Relaxed crystal structures

SbTeI (C2/m), relaxed in r2SCAN+D3:
{"group": "C2/m", "cell": {"a": 13.894, "b": 4.254, "c": 9.38, "beta": 129.12}, "sites": [["Sb", "4i", 0.1318, 0, 0.256], ["Te", "4i", 0.1768, 0, 0.5958], ["I", "4i", 0.4196, 0, 0.1361]]}

IrTeI (P21/m), relaxed in r2SCAN+D3:
{"group": "P2_1/m", "cell": {"a": 6.988, "b": 3.915, "c": 6.111, "beta": 91.28}, "sites": [["Ir", "2e", 0.2588, 0.25, -0.0054], ["Te", "2e", 0.5808, 0.25, 0.2182], ["I", "2e", 0.9137, 0.25, 0.759]]}

HfNI (Pmmn), relaxed in r2SCAN+D3:
{"group": "Pmmn", "origin": 1, "cell": {"a": 4.094, "b": 3.7, "c": 9.443}, "sites": [["Hf", "2b", 0, 0.5, 0.0883], ["N", "2a", 0, 0, 0.9729], ["I", "2a", 0, 0, 0.3301]]}

HfNI (R-3m), relaxed in r2SCAN+D3:
{"group": "R-3m", "cell": {"a": 3.688, "c": 31.553}, "sites": [["Hf", "6c", 0, 0, 0.1266], ["N", "6c", 0, 0, 0.1941], ["I", "6c", 0, 0, 0.3904]]}

LuPtI (R-3m), relaxed in r2SCAN+D3:
{"group": "R-3m", "cell": {"a": 3.982, "c": 36.558}, "sites": [["Lu", "6c", 0, 0, 0.1041], ["Pt", "6c", 0, 0, 0.1875], ["I", "6c", 0, 0, 0.3813]]}

IrAsI (P-3m1), relaxed in r2SCAN+D3:
{"group": "P-3m1", "cell": {"a": 3.806, "c": 11.444}, "sites": [["As", "2c", 0, 0, 0.1059], ["Ir", "2d", "1/3", "2/3", 0.197], ["I", "2d", "2/3", "1/3", 0.3464]]}

HgIF (P4/nmm), relaxed in r2SCAN+D3:
{"group": "P4/nmm", "origin": 2, "cell": {"a": 3.953, "c": 8.784}, "sites": [["Hg", "2c", 0.25, 0.25, 0.1601], ["F", "2a", 0.75, 0.25, 0], ["I", "2c", 0.25, 0.25, 0.6785]]}

IrSI (F-43m), relaxed in r2SCAN+D3:
{"group": "F-43m", "cell": {"a": 10.675}, "sites": [["Ir", "16e", 0.1151, 0.1151, 0.1151], ["S", "16e", 0.898, 0.898, 0.898], ["I", "16e", 0.3722, 0.3722, 0.3722]]}

LuOI (P4/nmm), relaxed in r2SCAN+D3:
{"group": "P4/nmm", "origin": 2, "cell": {"a": 3.843, "c": 9.195}, "sites": [["Lu", "2c", 0.25, 0.25, 0.1157], ["O", "2a", 0.75, 0.25, 0], ["I", "2c", 0.25, 0.25, 0.6797]]}
